Relaxed structures: amorphous SiO2/HfO2 with an oxide layer of 75% Ba and 25% Pr

Each slab has the added oxide between SiO2 below and HfO2 above. Learned potentials melted, quenched and relaxed it. DFT then relaxed only its middle, for up to 12 steps.

A slab (Ba6Hf24O105Pr2Si24), relaxed in r2SCAN:
161
Lattice="10.5 0 0 0 10.5 0 0 0 29" pbc="T T F"
O 5.556 5.339 5.138
O 2.915 6.08 5.165
O 3.831 10.454 5.177
O 4.749 7.971 5.258
O 6.627 9.704 5.281
O 1.243 9.675 5.412
Si 4.431 6.442 5.643
O 7.293 3.114 5.69
O 9.223 9.119 5.68
Si 5.069 9.499 5.717
O 1.045 4.351 5.799
O 0.517 7.113 5.797
Si 2.395 0.167 5.975
O 1.891 1.73 6.03
O 9.864 2.401 6.101
Si 6.113 4.17 6.136
Si 1.555 5.878 6.054
Si 0.204 8.68 6.188
Si 7.862 9.688 6.358
Si 0.844 2.901 6.535
O 4.822 3.277 6.609
Si 8.362 2.306 6.667
O 8.015 0.734 6.846
O 4.457 6.346 7.257
O 5.171 9.845 7.316
O 6.718 4.893 7.475
O 2.683 10.059 7.462
O 1.917 5.953 7.635
O 7.599 8.615 7.573
O 0.293 8.938 7.795
O 8.348 3.036 8.138
O 0.941 3.118 8.148
Si 4.509 2.993 8.188
Si 3.371 5.82 8.32
Si 4.021 10.445 8.298
O 3.85 1.557 8.387
Si 7.117 3.914 8.719
O 3.652 4.265 8.738
O 5.859 2.947 9.069
Si 7.712 8.88 9.22
Si 0.208 8.956 9.351
O 3.558 6.744 9.63
O 3.821 9.501 9.607
O 9.228 8.435 9.742
O 7.448 10.462 9.653
Si 0.838 3.425 9.834
O 0.489 10.422 9.898
O 9.985 4.319 10.01
O 7.528 4.778 10.001
O 1.402 8.046 9.963
O 6.699 7.957 10.043
Si 3.026 8.186 10.17
O 2.031 4.135 10.592
O 8.078 2.454 10.727
O 0.453 2.167 10.896
Si 8.652 3.989 10.906
Si 7.706 0.911 10.979
Si 0.129 0.642 11.299
O 9.062 0.306 11.649
Si 6.622 7.48 11.627
O 5.848 6.096 11.729
O 3.217 8.152 11.745
Pr 4.022 4.723 11.88
O 6.505 0.824 12.054
Ba 10.482 6.787 12.175
O 8.898 4.464 12.395
O 8.025 7.58 12.413
O 0.934 0.026 12.546
O 3.996 0.017 12.508
O 5.742 8.625 12.45
O 4.656 2.636 12.801
Si 4.188 8.928 12.786
Si 5.126 1.111 12.966
O 2.293 5.824 13.006
Ba 0.412 3.421 13.942
O 4.791 5.404 14.231
O 3.806 8.343 14.235
Si 0.493 10.481 14.186
O 9.746 0.973 14.332
Ba 7.413 5.763 14.306
Ba 7.778 9.807 14.288
O 5.457 0.705 14.507
O 10.466 8.919 14.483
O 10.146 6.015 14.716
Hf 3.11 6.251 14.687
O 1.775 0.373 15.038
O 2.545 4.419 15.384
Ba 5.072 3.13 15.561
O 7.606 3.68 15.886
Hf 10.345 7.504 15.927
O 1.966 7.374 16.133
Pr 3.522 9.884 16.114
O 8.263 7.67 16.212
O 0.221 3.303 16.509
O 3.255 2.187 17.214
Hf 8.943 3.691 17.228
Hf 2.033 3.839 17.207
O 4.444 7.928 17.292
O 4.898 0.203 17.815
O 3.776 5.167 17.867
O 1.215 5.544 17.893
O 9.228 5.584 17.856
O 10.161 8.382 17.891
Hf 2.684 6.998 18.09
O 8.893 1.982 18.225
Hf 8.06 7.343 18.239
O 2.508 9.006 18.422
O 6.696 5.816 18.569
O 6.831 8.799 18.854
Hf 4.844 8.977 18.968
Hf 3.282 1.667 19.131
O 1.654 3.059 19.146
O 1.511 0.553 19.298
Hf 5.06 5.28 19.419
Ba 6.974 0.91 19.47
Hf 10.478 1.869 19.538
Hf 0.022 5.615 19.525
Hf 0.69 9.087 19.478
O 1.41 7.157 19.773
O 4.387 3.365 19.875
O 4.189 7.056 19.856
O 9.585 0.046 20.017
O 9.641 3.752 19.981
O 9.221 7.086 19.992
O 4.18 0.108 20.103
O 0.241 1.851 21.638
O 5.491 1.851 21.636
O 0.242 5.352 21.64
O 5.492 5.353 21.638
O 0.245 8.846 21.643
O 5.492 8.849 21.639
O 2.964 1.859 21.832
O 8.213 1.85 21.83
O 2.963 5.362 21.834
O 8.214 5.354 21.834
O 2.964 8.857 21.833
O 8.216 8.851 21.833
Hf 4.079 0.107 22.119
Hf 9.33 0.102 22.121
Hf 4.079 3.61 22.12
Hf 9.329 3.603 22.121
Hf 4.081 7.108 22.122
Hf 9.333 7.103 22.125
Hf 1.494 1.858 23.222
Hf 6.742 1.851 23.221
Hf 1.494 5.358 23.226
Hf 6.744 5.352 23.223
Hf 1.496 8.855 23.227
Hf 6.745 8.851 23.223
O 0.198 0.107 23.595
O 2.64 0.109 23.645
O 5.446 0.105 23.595
O 7.889 0.101 23.645
O 0.198 3.608 23.596
O 2.64 3.609 23.646
O 5.448 3.606 23.594
O 7.889 3.6 23.644
O 0.202 7.102 23.601
O 5.452 7.103 23.596
O 2.646 7.11 23.653
O 7.894 7.103 23.651

A slab (Ba6Hf24O105Pr2Si24), relaxed in r2SCAN:
161
Lattice="10.5 0 0 0 10.5 0 0 0 30" pbc="T T F"
O 7.792 6.409 5.487
O 9.318 0.576 5.6
O 6.5 4.325 5.64
O 5.131 6.697 5.595
O 0.735 9.336 5.624
O 4.4 3.028 5.677
O 9.634 3.344 5.771
O 7.236 1.981 5.925
O 1.735 3.892 5.862
O 2.828 7.731 5.884
O 10.344 5.91 5.978
Si 6.416 5.857 6.061
Si 5.953 2.95 6.242
O 9.013 8.357 6.24
Si 8.843 1.992 6.261
Si 9.833 9.723 6.337
Si 0.259 4.372 6.381
Si 9.035 6.769 6.442
Si 2.049 9.017 6.482
Si 3.193 3.701 6.59
O 2.794 10.474 6.589
Si 3.943 6.858 6.697
O 3.531 5.275 7.071
O 3.059 2.506 7.712
O 6.294 5.914 7.691
O 9.304 1.963 7.83
O 5.747 2.725 7.831
Si 2.815 0.906 7.942
O 4.352 7.884 7.934
O 9.842 10.011 7.937
O 0.318 4.396 8.008
O 8.743 6.346 8.015
O 1.593 8.544 7.964
O 1.346 0.961 8.633
Si 10.226 0.905 8.664
O 3.918 0.04 8.827
Si 7.461 5.685 8.793
O 7.516 4.09 9.11
Si 4.424 8.988 9.155
Si 6.255 3.082 9.295
Si 0.926 4.888 9.43
O 1.589 6.364 9.375
Si 1.806 7.962 9.46
O 5.921 9.041 9.805
O 6.943 1.819 9.98
O 4.937 3.645 10.021
O 2.049 3.817 9.968
O 3.259 8.362 10.108
O 9.581 1.023 10.162
O 6.878 6.316 10.196
O 8.687 8.599 10.341
O 10.133 4.954 10.428
O 0.762 8.709 10.403
Si 3.518 3.843 10.814
Si 7.197 9.051 10.845
Si 8.119 1.334 10.979
Si 9.987 8.572 11.377
O 7.405 10.483 11.518
O 3.548 5.211 11.566
O 3.407 2.463 11.73
Si 6.895 6.421 11.835
Si 9.746 5.452 11.945
O 10.128 7.056 12.077
O 6.977 8.021 12.082
O 8.527 2.284 12.169
O 8.127 5.433 12.243
Ba 0.588 2.029 12.264
O 10.037 9.643 12.547
O 0.011 4.552 12.987
O 5.806 6.105 13.014
Si 3.582 2.19 13.364
Ba 2.26 5.743 13.452
O 2.752 0.721 13.616
O 5.029 2.108 14
O 2.547 3.234 14.044
O 4.84 8.608 13.986
Ba 7.264 3.295 14.18
Si 5.513 7.136 14.31
Hf 3.225 9.552 14.594
O 1.888 8.199 14.802
Ba 9.69 8.688 14.856
O 6.916 7.443 15.103
O 4.39 6.377 15.177
O 9.552 5.999 16.172
O 8.397 10.476 16.203
Ba 2.241 2.177 16.337
O 9.672 2.869 16.328
O 6.653 4.75 16.283
O 3.342 10.066 16.5
Hf 7.674 6.336 16.673
Pr 2.754 6.694 16.725
O 1.583 4.708 17.029
Ba 6.036 9.79 17.236
O 0.713 0.157 17.3
Hf 9.377 1.143 17.339
Hf 10.036 4.515 17.491
O 7.227 7.741 18.059
O 1.068 7.873 18.146
O 7.621 2.125 18.194
O 3.846 8.176 18.281
Hf 2.199 9.514 18.28
Pr 5.945 4.057 18.391
O 3.886 5.457 18.364
O 3.866 2.746 18.46
O 0.634 2.784 18.5
O 8.236 5.332 18.468
Hf 2.276 4.308 19.07
O 0.362 5.257 19.227
O 9.358 0.491 19.407
O 2.382 0.494 19.625
O 5.76 0.455 19.582
Hf 4.188 6.946 19.946
Hf 7.465 6.988 19.921
O 5.895 5.722 19.973
Hf 0.73 7.052 20.029
Hf 7.575 1.47 20.053
Hf 0.464 1.641 20.081
Hf 4.164 1.563 20.055
O 2.477 5.806 20.379
O 9.353 7.79 20.428
O 2.322 8.342 20.448
O 5.901 2.814 20.497
O 5.877 8.167 20.503
O 9.298 2.74 20.58
O 2.305 2.9 20.565
O 0.604 6.968 22.149
O 4.104 6.97 22.149
O 0.604 1.717 22.157
O 4.101 1.718 22.157
O 7.602 1.719 22.159
O 7.605 6.969 22.151
O 0.604 4.244 22.347
O 4.101 4.244 22.344
O 7.603 4.245 22.347
O 0.603 9.496 22.347
O 4.109 9.497 22.346
O 7.607 9.498 22.343
Hf 2.352 3.127 22.639
Hf 5.851 3.13 22.636
Hf 9.352 3.129 22.638
Hf 2.356 8.381 22.63
Hf 5.857 8.381 22.63
Hf 9.354 8.38 22.633
Hf 0.604 0.464 23.741
Hf 4.106 0.464 23.74
Hf 7.606 0.465 23.74
Hf 0.605 5.716 23.734
Hf 4.103 5.717 23.732
Hf 7.604 5.717 23.734
O 2.352 1.757 24.115
O 5.849 1.761 24.113
O 9.356 1.759 24.113
O 2.352 7.009 24.102
O 5.854 7.012 24.104
O 9.356 7.01 24.106
O 2.354 4.567 24.164
O 5.851 4.571 24.158
O 9.353 4.569 24.162
O 2.357 9.815 24.16
O 5.859 9.818 24.162
O 9.352 9.816 24.165

A slab (Ba6Hf24O105Pr2Si24), relaxed in r2SCAN:
161
Lattice="10.5 0 0 0 10.5 0 0 0 30" pbc="T T F"
O 3.676 7.601 5.406
O 3.082 10.198 5.54
O 5.307 5.463 5.621
O 2.122 2.226 5.703
O 2.661 4.949 5.697
O 0.123 4.007 5.898
O 5.762 9.239 5.913
Si 3.829 6.07 6.003
O 0.396 0.261 6.131
O 7.292 7.121 6.146
Si 4.127 9.036 6.085
O 7.866 4.524 6.155
O 8.358 9.813 6.21
Si 1.979 0.696 6.279
O 8.884 2.026 6.256
Si 1.704 3.715 6.259
Si 6.698 5.622 6.502
Si 9.169 3.607 6.58
Si 7.172 8.71 6.579
Si 9.377 0.523 6.708
O 3.804 6.419 7.586
O 4.008 9.13 7.702
O 2.336 0.606 7.874
O 1.901 3.538 7.862
O 6.119 5.39 8.054
O 9.402 3.874 8.165
O 7.287 8.563 8.213
O 9.405 0.626 8.335
O 8.967 6.445 8.449
Si 3.455 10.267 8.697
Si 4.685 5.792 8.777
Si 9.754 5.168 9.07
O 0.86 5.498 9.122
Si 8.414 7.812 9.123
O 4.608 0.813 9.22
Si 2.003 4.3 9.255
O 9.758 8.784 9.321
O 3.598 4.727 9.481
Si 9.856 10.371 9.668
O 4.806 6.973 9.861
O 3.069 9.248 9.948
O 0.757 0.574 10.158
O 6.877 1.239 10.43
O 1.648 3.201 10.423
Si 5.475 0.48 10.584
O 9.363 5.126 10.618
O 7.774 7.513 10.571
Si 4.308 8.313 10.643
O 5.554 9.35 10.639
O 9.004 0.077 11
Si 1.274 1.781 11.169
Si 8.015 1.224 11.592
O 8.599 2.718 11.731
O 2.54 0.997 11.758
O 0.704 6.885 11.763
O 4.974 0.982 12.019
Si 10.016 5.841 11.963
O 3.647 7.922 12.042
Si 7.379 7.139 12.138
Pr 1.626 8.957 12.338
O 6.113 6.236 12.394
O 0.362 2.011 12.471
Ba 3.749 5.158 12.453
O 10.492 4.53 12.803
O 8.751 6.478 12.777
Si 9.687 3.096 12.936
O 7.661 0.634 13.037
Si 3.671 1.198 12.975
O 7.162 8.542 12.967
O 3.705 2.641 13.62
Si 7.715 9.743 13.917
O 3.345 10.444 13.941
O 9.007 3.028 14.34
O 9.285 9.387 14.253
O 1.173 8.353 14.43
O 3.739 5.721 14.795
Ba 5.028 7.995 14.796
O 6.87 10.018 15.219
Si 0.045 9.139 15.294
O 0.506 0.133 15.716
Ba 4.941 3.705 15.677
Ba 8.551 5.35 15.905
Ba 8.675 1.333 16.206
Ba 1.745 6.19 16.166
Pr 2.69 0.286 16.27
O 6.878 7.265 16.544
O 10.28 8.251 16.617
O 3.35 8.627 16.704
O 10.471 3.927 16.785
O 7.127 3.287 16.902
O 3.442 2.327 17.168
Hf 6.845 8.073 18.255
O 4.957 6.976 18.406
O 8.569 9.826 18.441
O 8.778 7.309 18.547
O 5.256 9.589 18.537
O 1.76 9.943 18.476
O 1.826 4.713 18.591
O 1.618 7.354 18.559
Hf 10.443 3.617 18.661
O 5.118 4.159 18.71
O 8.638 4.742 18.654
Hf 3.476 8.354 18.694
Hf 10.377 8.526 18.717
Hf 7.097 3.379 18.846
Hf 3.235 3.222 18.926
O 8.996 2.154 19.01
O 1.32 2.208 19.259
O 6.644 1.58 19.655
Hf 8.487 0.463 20.034
O 3.67 1.601 20.029
Hf 1.829 0.509 20.131
Hf 5.109 5.781 20.089
O 6.827 6.979 20.075
Hf 5.222 0.262 20.151
Hf 1.664 6.014 20.188
Hf 8.67 6.056 20.186
O 3.43 6.997 20.368
O 10.427 7.223 20.394
O 10.4 10.048 20.422
O 6.935 4.508 20.63
O 10.446 4.621 20.566
O 3.416 9.644 20.557
O 3.387 4.473 20.658
O 6.953 9.748 20.675
O 1.673 0.43 22.266
O 5.173 0.433 22.26
O 8.664 0.432 22.263
O 1.675 5.681 22.27
O 5.177 5.684 22.272
O 8.666 5.683 22.274
O 1.677 3.153 22.459
O 5.174 3.155 22.464
O 8.672 3.156 22.462
O 1.676 8.402 22.462
O 5.179 8.402 22.465
O 8.675 8.402 22.462
Hf 3.428 9.516 22.746
Hf 6.926 9.518 22.746
Hf 10.425 9.517 22.747
Hf 3.426 4.269 22.753
Hf 6.924 4.272 22.756
Hf 10.426 4.269 22.751
Hf 1.675 1.68 23.849
Hf 5.174 1.678 23.849
Hf 8.672 1.681 23.848
Hf 1.677 6.932 23.854
Hf 5.178 6.931 23.859
Hf 8.675 6.933 23.858
O 3.427 0.382 24.219
O 6.92 0.385 24.22
O 10.418 0.385 24.219
O 3.426 5.635 24.228
O 6.923 5.635 24.236
O 10.427 5.635 24.226
O 3.423 2.825 24.278
O 6.923 2.827 24.278
O 10.426 2.825 24.271
O 3.426 8.077 24.276
O 6.928 8.08 24.28
O 10.426 8.078 24.276

A slab (Ba6Hf24O105Pr2Si24), relaxed in r2SCAN:
161
Lattice="10.5 0 0 0 10.5 0 0 0 30" pbc="T T F"
O 2.317 4.683 5.338
O 4.77 3.497 5.531
O 10.159 4.002 5.5
O 4.715 6.122 5.608
O 7.372 3.883 5.89
Si 3.841 4.795 5.93
O 1.594 2.268 6.112
Si 1.159 3.825 6.126
O 6.919 7.622 6.142
O 6.469 1.469 6.363
Si 6.066 3.047 6.414
O 2.811 0.039 6.484
Si 8.874 3.632 6.452
O 8.157 9.908 6.485
Si 5.41 7.195 6.618
O 8.982 2.022 6.745
O 4.389 8.449 6.686
O 9.612 7.793 6.899
Si 7.846 0.887 7.041
Si 8.081 8.376 7.026
Si 2.26 1.358 7.26
Si 3.17 9.232 7.377
O 3.602 4.779 7.529
O 1.856 8.238 7.544
O 1.033 4.197 7.713
O 8.996 4.578 7.774
O 5.712 3.369 7.986
Si 0.318 7.854 8.019
O 3.384 2.216 8.073
O 5.585 6.609 8.133
O 1.217 0.791 8.363
Si 4.162 3.597 8.472
O 7.768 0.681 8.626
Si 10.361 4.846 8.627
O 7.567 8.204 8.585
O 0.245 6.421 8.793
O 3.718 9.927 8.754
O 10.392 9.069 8.996
Si 6.412 7.407 9.39
Si 0.632 10.376 9.606
O 5.601 0.982 9.772
Si 7.173 1.346 9.954
O 4.021 4.07 9.993
O 10.163 4.077 10.026
O 5.49 8.698 9.979
Si 4.753 10.12 9.953
O 7.665 2.88 10.096
O 10.212 0.89 10.439
O 6.826 6.72 10.715
O 1.476 9.546 10.805
Si 8.903 3.561 10.956
Ba 2.921 6.756 11.062
O 7.651 0.609 11.342
O 4.13 10.26 11.452
Si 4.015 3.827 11.632
O 9.46 9.42 11.706
Si 9.273 0.653 11.823
O 4.586 2.33 11.868
O 8.415 4.724 11.888
O 0.482 7.21 11.906
Si 0.461 8.806 11.933
O 9.353 2.393 12.025
O 2.571 4.202 12.163
O 5.17 4.782 12.265
Si 4.202 0.93 12.596
Ba 6.564 8.785 12.646
O 4.451 7.253 12.946
Pr 9.077 6.291 13.337
O 0.883 9.295 13.437
O 9.502 0.573 13.519
O 2.898 1.111 13.5
Si 5.244 5.957 13.467
O 5.354 0.63 13.694
Ba 6.941 2.991 13.659
Ba 0.972 2.847 13.752
O 6.803 6.334 13.77
Si 10.082 9.731 14.351
O 8.993 8.538 14.465
O 9.298 4.39 14.644
O 4.629 5.213 14.755
Hf 3.926 0.994 15.396
O 0.106 10.173 15.811
O 2.132 1.581 16.016
O 7.738 2.485 15.98
O 4.802 2.654 16.011
O 4.245 9.787 16.178
O 2.636 5.991 16.542
Hf 9.045 4.114 16.575
Hf 4.244 4.515 16.605
O 0.27 3.27 17.007
O 9.879 5.814 17.027
Hf 0.613 1.088 17.17
Pr 4.333 7.844 17.262
Si 7.736 1.767 17.441
Ba 8.857 8.487 17.435
O 9.164 1.014 17.529
O 5.546 5.563 17.52
Hf 1.299 5.159 17.681
O 6.624 0.761 17.98
O 2.871 3.981 18.13
O 7.898 3.181 18.328
O 6.316 8.298 18.4
O 1.04 0.045 18.822
O 1.052 6.663 19.013
O 3.241 8.524 19.151
O 8.544 6.985 19.557
O 8.593 9.897 19.694
Hf 6.537 10.341 19.806
O 4.521 0.432 19.903
Hf 6.498 6.88 19.864
O 4.505 6.25 19.967
O 9.681 4.571 20.074
Ba 4.284 3.312 20.246
Hf 2.754 10.228 20.222
Hf 8.155 3.314 20.391
Hf 2.736 6.924 20.376
Hf 10.182 0.182 20.536
Hf 10.133 6.328 20.502
O 9.553 1.91 20.556
O 6.829 1.655 20.789
O 6.86 4.928 20.804
O 1.633 1.244 20.925
O 6.446 8.559 20.931
O 1.614 5.328 20.964
O 1.45 8.609 20.956
O 2.969 3.313 22.522
O 8.22 3.31 22.525
O 2.965 6.821 22.52
O 8.217 6.809 22.524
O 2.971 10.312 22.517
O 8.223 10.305 22.526
O 0.444 3.313 22.713
O 5.696 3.312 22.719
O 0.44 6.814 22.713
O 5.692 6.812 22.716
O 0.446 10.312 22.712
O 5.697 10.311 22.718
Hf 1.562 1.563 23.003
Hf 6.812 1.561 23.011
Hf 1.558 5.065 23.004
Hf 6.809 5.064 23.01
Hf 1.561 8.563 23.002
Hf 6.81 8.561 23.009
Hf 4.224 3.311 24.106
Hf 9.476 3.31 24.106
Hf 4.221 6.813 24.104
Hf 9.474 6.811 24.106
Hf 4.224 10.31 24.103
Hf 9.479 10.309 24.105
O 0.125 1.56 24.526
O 2.933 1.564 24.474
O 5.373 1.561 24.532
O 8.185 1.563 24.481
O 0.123 5.062 24.529
O 2.929 5.067 24.475
O 5.37 5.062 24.532
O 8.183 5.064 24.48
O 0.125 8.562 24.529
O 2.932 8.568 24.475
O 5.372 8.559 24.531
O 8.183 8.561 24.482

A slab (Ba6Hf24O105Pr2Si24), relaxed in r2SCAN:
161
Lattice="10.5 0 0 0 10.5 0 0 0 30" pbc="T T F"
O 1.498 8.148 5.37
O 4.139 8.991 5.5
O 9.318 9.075 5.472
O 6.758 9.815 5.739
O 3.448 6.298 5.79
Si 2.994 7.885 5.973
Si 0.307 8.926 6.161
O 0.81 10.486 6.264
Si 5.265 9.789 6.426
Si 8.231 9.89 6.398
O 5.073 0.924 6.6
O 8.931 0.849 6.79
O 4.364 3.748 6.83
O 0.397 2.699 7.042
Si 3.603 5.219 7.051
Si 0.012 1.104 7.153
Si 4.455 2.186 7.437
O 2.082 4.79 7.481
O 2.952 1.601 7.636
O 2.825 8.132 7.581
O 10.45 8.149 7.579
O 5.263 8.869 7.803
O 8.076 9.159 7.831
Si 1.056 3.74 8.151
O 4.382 6.175 8.158
O 8.307 6.559 8.25
Si 4.171 7.804 8.439
Si 9.045 8.014 8.409
O 0.596 0.721 8.651
O 5.297 2.321 8.836
Si 2.056 1.378 8.969
O 6.665 4.502 8.951
O 10.365 4.466 8.957
O 1.783 2.967 9.371
Si 7.464 5.835 9.428
Si 6.399 3.057 9.734
O 7.592 1.917 9.814
O 3.823 8.085 9.984
O 8.99 8.087 10.047
O 2.87 0.765 10.15
O 6.619 7.072 10.117
O 9.487 10.453 10.255
Si 9.943 4.563 10.507
O 1.334 9.069 10.483
Si 8.057 0.599 10.644
O 8.461 5.256 10.62
O 7.012 9.847 10.609
Si 7.525 8.284 10.805
O 9.886 3.088 11.136
Si 2.712 8.438 11.106
O 5.903 3.366 11.248
Si 0.221 9.972 11.214
O 0.359 5.48 11.435
O 0.622 0.936 11.891
O 2.317 7.067 11.901
Ba 3.036 2.386 12.08
O 8.447 1.1 12.17
Si 9.875 1.925 12.235
O 3.318 9.431 12.221
O 7.618 8.039 12.371
O 10.302 9.143 12.549
Si 1.337 6.009 12.636
Si 6.122 3.595 12.904
O 7.778 3.436 13.18
O 5.97 5.134 13.329
Pr 8.108 6.004 13.439
O 1.977 4.844 13.481
O 5.209 2.526 13.633
O 10.143 2.522 13.722
O 0.244 6.833 13.662
Si 3.118 9.7 13.819
Si 0.271 8.478 13.96
O 2.649 0.717 14.111
O 1.835 8.777 14.341
Pr 6.809 9.259 14.385
Si 8.729 3.031 14.465
O 4.49 9.367 14.564
O 7.301 7.221 15.124
O 9.821 8.964 15.14
O 8.23 1.699 15.168
O 9.005 4.421 15.22
Ba 4.392 1.438 15.947
Ba 0.721 0.791 15.973
Ba 1.05 4.969 16.009
O 6.545 10.432 16.254
Ba 6.162 5.529 16.626
O 2.238 2.886 16.926
Hf 7.628 1.331 17.091
O 6.307 2.817 17.071
O 9.594 2.061 17.414
Ba 9.425 8.266 17.814
O 1.225 6.929 18.338
O 7.23 7.131 18.438
O 1.05 9.802 18.52
O 4.261 7.245 18.64
O 7.496 9.995 18.621
O 4.276 1.988 18.711
O 0.673 4.254 18.741
O 4.301 4.538 18.67
O 4.196 9.748 18.747
Hf 2.624 3.249 18.844
O 7.726 4.526 18.75
O 7.653 2.05 19.061
Hf 9.385 3.253 19.077
Hf 2.524 8.351 19.057
Hf 5.909 8.493 19.117
Hf 5.918 3.141 19.194
O 2.21 1.654 20.046
O 9.511 6.873 20.044
Hf 4.132 0.606 20.244
Hf 0.738 5.828 20.161
Hf 7.732 5.953 20.218
Hf 0.668 0.276 20.285
O 9.733 1.693 20.272
Hf 4.227 5.871 20.281
Hf 7.765 0.491 20.353
O 5.859 1.687 20.616
O 2.528 4.468 20.633
O 2.462 7.015 20.567
O 5.945 7.057 20.595
O 5.931 4.504 20.725
O 2.468 9.658 20.744
O 5.993 9.702 20.749
O 9.429 9.716 20.733
O 9.453 4.466 20.765
O 0.714 0.36 22.398
O 4.199 0.352 22.392
O 7.719 0.354 22.397
O 0.716 5.609 22.393
O 4.215 5.605 22.396
O 7.697 5.608 22.398
O 0.71 3.086 22.595
O 4.208 3.076 22.579
O 7.704 3.082 22.585
O 0.714 8.332 22.585
O 4.212 8.328 22.587
O 7.716 8.332 22.595
Hf 2.462 4.199 22.876
Hf 5.954 4.201 22.88
Hf 9.457 4.197 22.878
Hf 2.463 9.45 22.878
Hf 5.962 9.443 22.877
Hf 9.466 9.451 22.884
Hf 0.71 1.613 23.982
Hf 4.206 1.612 23.974
Hf 7.707 1.615 23.976
Hf 0.714 6.865 23.976
Hf 4.211 6.861 23.98
Hf 7.71 6.861 23.982
O 5.957 0.321 24.34
O 2.464 5.572 24.348
O 9.459 5.572 24.344
O 2.458 0.321 24.354
O 9.464 0.323 24.355
O 2.464 2.764 24.404
O 5.954 2.762 24.404
O 9.452 2.762 24.404
O 5.957 5.569 24.358
O 2.461 8.014 24.406
O 5.961 8.011 24.407
O 9.466 8.011 24.407

A slab (Ba6Hf24O105Pr2Si24), relaxed in r2SCAN:
161
Lattice="10.5 0 0 0 10.5 0 0 0 30" pbc="T T F"
O 9.98 6.447 5.282
O 8.835 9.25 5.303
O 1.002 4.284 5.628
O 8.344 1.584 5.709
Si 9.176 7.733 5.92
O 3.7 4.014 6.046
O 8.813 4.104 6.024
O 4.013 0.08 6.084
O 2.123 1.965 6.149
Si 10.143 5.045 6.122
O 7.734 7.048 6.113
O 5.351 8.254 6.076
Si 8.335 0.041 6.232
O 6.27 3.27 6.294
Si 7.845 2.907 6.545
Si 2.203 3.553 6.454
O 1.362 9.98 6.508
O 6.756 10.362 6.571
Si 2.582 0.539 6.736
O 5.545 5.747 6.664
Si 5.262 9.753 6.7
Si 6.294 7.138 6.794
Si 5.084 4.227 6.862
O 10.095 8.07 7.217
O 9.394 0.018 7.487
Si 0.196 9.522 7.573
O 10.331 5.324 7.725
O 1.98 3.914 8.042
O 7.871 2.614 8.16
O 2.798 0.661 8.335
O 6.611 7.559 8.341
O 4.989 9.603 8.287
O 4.756 4.007 8.431
Si 0.583 4.335 8.771
O 10.26 2.956 8.944
O 0.914 9.46 9.021
Si 5.745 8.595 9.274
Si 8.864 2.31 9.404
Si 1.948 0.191 9.666
O 4.618 7.699 9.94
O 8.619 0.822 10.002
Si 4.846 4.215 10.02
O 0.769 5.113 10.142
O 8.847 8.656 10.087
O 6.483 9.534 10.37
O 1.203 1.286 10.517
O 6.361 4.582 10.467
O 3.826 5.353 10.542
Pr 10.496 7.303 10.619
O 8.624 3.272 10.692
O 2.918 9.839 10.677
Si 8.075 9.896 10.722
O 4.4 2.957 11.006
Si 4.063 6.852 11.178
O 2.482 7.36 11.395
Si 7.419 3.913 11.504
Si 2.312 8.975 11.919
O 0.695 9.041 12.07
O 6.7 2.63 12.238
Ba 1.956 4.327 12.336
O 8.124 10.101 12.308
Si 5.111 2.719 12.462
O 7.975 4.982 12.539
O 4.924 6.988 12.472
Ba 10.247 1.166 12.559
O 10.222 6.274 12.796
O 4.496 1.433 13.204
Ba 5.596 9.271 13.218
O 2.986 9.174 13.318
O 10.219 3.676 13.398
O 4.866 3.999 13.459
Si 9.354 5.039 13.452
O 2.001 1.747 14.239
Ba 0.747 7.893 14.479
Si 3.523 1.44 14.58
O 2.114 5.731 14.707
O 8.911 5.312 14.982
Si 5.067 3.974 15.107
O 4.017 0.104 15.323
O 4.029 2.762 15.508
O 6.517 3.777 15.732
O 4.574 5.419 15.699
Si 3.143 6.216 15.833
O 3.379 7.82 15.908
Ba 1.192 3.486 16.183
Hf 8.374 4.106 16.579
O 9.28 2.413 16.657
Hf 3.7 9.549 16.985
O 2.558 5.766 17.292
O 9.901 5.243 17.391
O 2.243 0.242 17.519
O 5.351 10.256 17.707
Ba 5.566 5.949 18.352
O 7.729 4.467 18.504
Pr 9.396 1.037 18.703
O 3.668 8.051 18.72
O 0.715 2.545 18.865
O 7.718 7.241 18.925
O 0.349 7.633 18.903
O 7.267 1.849 19.033
O 4.046 2.402 18.989
Hf 9.319 5.962 19.119
Hf 2.14 6.532 19.114
Hf 5.526 0.905 19.321
Hf 2.272 1.222 19.273
O 0.766 5.256 19.827
O 3.426 5.264 19.921
O 0.86 0.015 19.968
O 8.928 9.65 20.004
O 3.671 0.065 20.153
O 6.027 9.752 20.34
Hf 7.454 3.396 20.42
O 5.88 4.569 20.48
Hf 7.487 8.361 20.546
Hf 0.331 3.502 20.639
Hf 4.156 8.688 20.605
Hf 0.225 8.753 20.562
Hf 4.149 3.6 20.652
O 9.055 4.628 20.666
O 9.274 2.14 20.935
O 2.219 2.506 21.045
O 2.214 7.746 20.954
O 5.701 2.107 21.106
O 9.256 7.34 21.116
O 5.662 7.375 21.057
O 0.468 3.37 22.709
O 3.966 3.369 22.713
O 7.471 3.373 22.715
O 0.472 8.62 22.722
O 3.981 8.623 22.72
O 7.477 8.624 22.725
O 0.473 0.846 22.904
O 3.972 0.847 22.91
O 7.473 0.85 22.916
O 0.472 6.099 22.908
O 3.972 6.099 22.907
O 7.472 6.1 22.915
Hf 2.221 1.964 23.194
Hf 5.721 1.965 23.201
Hf 9.224 1.965 23.197
Hf 2.223 7.215 23.202
Hf 5.724 7.216 23.207
Hf 9.224 7.218 23.207
Hf 0.47 4.628 24.292
Hf 3.969 4.629 24.294
Hf 7.471 4.63 24.299
Hf 0.474 9.883 24.3
Hf 3.974 9.881 24.302
Hf 7.474 9.882 24.306
O 2.221 0.532 24.725
O 5.721 0.532 24.73
O 9.227 0.533 24.727
O 2.219 3.339 24.663
O 5.72 3.339 24.668
O 9.221 3.341 24.666
O 2.221 5.779 24.723
O 5.718 5.779 24.73
O 9.223 5.78 24.727
O 2.226 8.59 24.671
O 5.724 8.592 24.676
O 9.224 8.591 24.679
